Relaxed structures: Immm CsS(101) on C2/m BaBiO3(111)

3 cells of CsS(101) on 2 of BaBiO3(111), with [1-1-1] along [1-10]; the film is strained by −2.4% and −3.0% in the plane and +3.4% along its normal. The learned potential PET-MAD placed the film on the substrate, for up to three pairs of terminations. DFT then relaxed up to 6 Å on each side of the interface, with the rest of the substrate held and the rest of the film rigid, and the same atoms of each slab alone.

The interface (32 Ba, 32 Bi, 30 Cs, 96 O and 30 S atoms), relaxed in r2SCAN+rVV10:
220
Lattice="6.1297 0 0 0.0748 17.4355 0 0 0 60.48" pbc="T T F"
O 5.198 4.206 6.742
O 1.384 8.537 6.688
O 5.235 12.924 6.742
O 1.421 17.254 6.688
Ba 0.077 1.999 7.646
Bi 3.338 4.167 7.576
Ba 0.115 10.716 7.646
Bi 3.376 12.885 7.576
Ba 0.174 6.297 7.734
Ba 0.212 15.015 7.734
O 3.271 1.897 7.776
O 3.308 10.614 7.776
O 3.076 6.429 7.938
Bi 3.009 8.537 7.882
O 3.113 15.147 7.938
Bi 3.047 17.255 7.882
O 4.96 8.492 8.672
O 4.998 17.21 8.672
O 1.153 3.945 9.142
O 1.19 12.663 9.142
O 4.202 4.19 9.565
O 4.239 12.908 9.565
O 1.973 8.65 9.662
O 2.01 17.368 9.662
O 0.086 6.284 10.571
O 0.124 15.001 10.571
Ba 2.96 2.105 10.797
Bi 6.025 4.185 10.759
Ba 2.962 6.267 10.79
Bi 6.055 8.528 10.785
Ba 2.998 10.823 10.797
Bi 6.063 12.903 10.759
Ba 2.999 14.985 10.79
Bi 6.093 17.245 10.785
O 5.798 2.1 11.004
O 5.836 10.818 11.004
O 1.617 4.171 12.007
O 1.654 12.888 12.007
O 4.225 8.228 12.148
O 4.263 16.945 12.148
O 4.783 4.508 12.473
O 4.82 13.226 12.473
O 1.262 8.565 12.614
O 1.299 17.283 12.614
O 3.197 1.941 13.592
O 3.235 10.659 13.592
Ba 6.014 1.996 13.823
Bi 2.973 4.204 13.849
Bi 2.992 8.563 13.849
Ba 6.052 10.713 13.823
Bi 3.011 12.922 13.849
Bi 3.029 17.281 13.849
Ba 6.062 6.412 13.875
Ba 6.099 15.13 13.875
O 2.749 6.466 14.106
O 2.787 15.184 14.106
O 4.723 8.56 15.084
O 4.76 17.278 15.084
O 1.164 3.9 15.225
O 1.201 12.617 15.225
O 1.721 0.18 15.55
O 1.759 8.898 15.55
O 4.33 4.237 15.691
O 4.367 12.955 15.691
O 0.173 6.331 16.669
O 0.211 15.049 16.669
Bi 6.06 4.235 16.926
Ba 2.99 6.386 16.9
Bi 6.079 8.594 16.926
Bi 6.098 12.953 16.926
Ba 3.028 15.103 16.9
Bi 6.116 17.312 16.926
Ba 3.001 2.085 16.953
Ba 3.038 10.802 16.953
O 5.818 2.139 17.184
O 5.855 10.856 17.184
O 1.661 4.233 18.161
O 1.698 12.95 18.161
O 4.27 8.29 18.303
O 4.307 17.007 18.303
O 4.827 4.57 18.628
O 4.864 13.288 18.628
O 1.306 8.627 18.769
O 1.343 17.345 18.769
O 3.241 2.003 19.746
O 3.279 10.721 19.746
Ba 6.058 2.058 19.978
Bi 3.017 4.266 20.004
Ba 6.106 6.474 20.03
Bi 3.036 8.625 20.004
Ba 6.096 10.775 19.978
Bi 3.055 12.984 20.004
Ba 6.144 15.192 20.03
Bi 3.074 17.343 20.004
O 2.793 6.529 20.261
O 2.831 15.246 20.261
O 4.767 8.622 21.239
O 4.804 17.34 21.239
O 1.208 3.962 21.38
O 1.245 12.679 21.38
O 1.765 0.242 21.705
O 1.803 8.96 21.705
O 4.374 4.299 21.846
O 4.411 13.017 21.846
O 0.217 6.393 22.824
O 0.255 15.111 22.824
Ba 3.045 2.146 23.107
Bi 6.104 4.297 23.081
Ba 3.034 6.447 23.055
Bi 6.123 8.656 23.081
Ba 3.082 10.864 23.107
Bi 6.142 13.015 23.081
Ba 3.072 15.165 23.055
Bi 6.16 17.373 23.081
O 5.862 2.201 23.338
O 5.899 10.918 23.338
O 1.705 4.295 24.316
O 1.742 13.012 24.316
O 4.314 8.351 24.457
O 4.351 17.069 24.457
O 4.871 4.632 24.782
O 4.908 13.35 24.782
O 1.35 8.689 24.924
O 1.387 17.407 24.924
O 3.297 2.047 25.9
O 3.255 10.812 25.953
Ba 6.105 2.031 26.127
Bi 3.072 4.318 26.144
Bi 3.091 13.054 26.131
Bi 3.12 17.401 26.147
Ba 0.028 6.565 26.157
Bi 3.082 8.664 26.155
Ba 6.15 10.876 26.218
Ba 6.18 15.243 26.221
O 2.909 6.554 26.346
O 2.927 15.261 26.255
O 1.104 4.099 27.32
O 4.919 8.656 27.354
O 1.268 12.947 27.416
O 4.923 17.416 27.411
O 1.802 0.208 27.774
O 1.86 8.843 27.806
O 4.38 13.068 27.777
O 4.247 4.319 28.14
O 0.147 15.258 28.892
O 6.096 6.385 28.958
O 5.983 10.854 28.979
Ba 2.98 15.226 29.012
Bi 0.046 4.31 29.077
Ba 2.928 6.551 29.143
Ba 3.071 10.913 29.103
Ba 3.001 2.112 29.224
Bi 5.918 8.737 29.292
Bi 0.13 13.055 29.329
O 5.809 2.287 29.424
Bi 5.901 17.33 29.383
O 4.041 8.673 30.196
O 2.033 13.05 30.217
O 4.025 17.257 30.22
O 1.697 4.302 30.28
Cs 0.472 2.425 32.496
Cs 2.669 13.933 32.831
Cs 4.623 8.147 32.94
S 4.742 4.89 34.022
S 0.794 16.581 34.049
S 3.589 3.163 34.092
S 5.772 14.86 34.13
S 1.575 9.062 34.176
S 2.801 10.741 34.184
Cs 3.791 0.014 35.293
Cs 1.718 5.79 35.314
Cs 5.866 11.679 35.372
Cs 4.74 3.717 37.295
Cs 0.726 15.371 37.333
Cs 2.731 9.526 37.377
S 4.921 0.524 38.638
S 1.69 4.623 38.638
S 2.903 6.336 38.638
S 5.801 10.435 38.638
S 0.885 12.148 38.638
S 3.783 16.247 38.638
Cs 1.862 1.416 39.929
Cs 5.973 7.228 39.929
Cs 3.955 13.04 39.929
Cs 2.711 5.182 41.941
Cs 0.692 10.994 41.941
Cs 4.804 16.806 41.941
S 1.67 0.265 43.23
S 2.883 1.978 43.231
S 5.781 6.077 43.23
S 0.865 7.79 43.231
S 3.763 11.888 43.23
S 4.976 13.602 43.231
Cs 5.954 2.87 44.522
Cs 3.935 8.682 44.522
Cs 1.917 14.494 44.522
Cs 2.691 0.824 46.534
Cs 0.672 6.636 46.534
Cs 4.784 12.448 46.534
S 5.762 1.718 47.823
S 0.845 3.432 47.824
S 3.743 7.53 47.823
S 4.957 9.243 47.824
S 1.725 13.342 47.823
S 2.938 15.055 47.824
Cs 3.921 4.319 49.148
Cs 1.903 10.131 49.148
Cs 6.014 15.943 49.148
Cs 0.667 2.268 51.122
Cs 4.779 8.079 51.122
Cs 2.76 13.891 51.122
S 3.74 3.164 52.441
S 4.965 4.884 52.431
S 1.722 8.975 52.441
S 2.946 10.696 52.431
S 5.833 14.787 52.441
S 0.928 16.507 52.431
Cs 1.947 5.734 53.697
Cs 6.059 11.546 53.697
Cs 4.04 17.358 53.697

The strained slab of Immm CsS(101) alone (30 Cs and 30 S atoms), relaxed in r2SCAN+rVV10:
60
Lattice="6.1297 0 0 0.0748 17.4355 0 0 0 34.56" pbc="T T F"
Cs 0.561 2.337 6.848
Cs 4.673 8.15 6.854
Cs 2.653 13.961 6.85
S 3.665 3.202 8.078
S 4.888 4.924 8.065
S 1.646 9.014 8.08
S 2.869 10.737 8.068
S 5.757 14.826 8.078
S 0.85 16.549 8.065
Cs 3.853 0 9.427
Cs 1.835 5.812 9.428
Cs 5.945 11.625 9.43
Cs 4.751 3.738 11.358
Cs 2.733 9.55 11.359
Cs 0.714 15.361 11.358
S 4.933 0.529 12.697
S 1.701 4.627 12.696
S 2.915 6.341 12.697
S 5.813 10.439 12.696
S 0.896 12.152 12.697
S 3.795 16.251 12.696
Cs 1.874 1.421 13.988
Cs 5.985 7.232 13.988
Cs 3.967 13.044 13.988
Cs 2.722 5.186 16
Cs 0.704 10.998 16
Cs 4.815 16.81 16
S 1.682 0.269 17.289
S 2.895 1.982 17.29
S 5.793 6.081 17.289
S 0.877 7.794 17.29
S 3.775 11.893 17.289
S 4.988 13.606 17.29
Cs 5.965 2.874 18.581
Cs 3.947 8.686 18.581
Cs 1.929 14.498 18.581
Cs 2.703 0.828 20.593
Cs 0.684 6.64 20.593
Cs 4.796 12.452 20.593
S 5.773 1.723 21.882
S 0.857 3.436 21.883
S 3.755 7.535 21.882
S 4.968 9.248 21.883
S 1.737 13.346 21.882
S 2.95 15.06 21.883
Cs 3.933 4.323 23.207
Cs 1.914 10.135 23.207
Cs 6.026 15.947 23.207
Cs 0.679 2.272 25.181
Cs 4.79 8.084 25.181
Cs 2.772 13.896 25.181
S 3.752 3.168 26.5
S 4.976 4.888 26.49
S 1.734 8.98 26.5
S 2.958 10.7 26.49
S 5.845 14.792 26.5
S 0.94 16.512 26.49
Cs 1.959 5.738 27.756
Cs 6.07 11.55 27.756
Cs 4.052 17.362 27.756
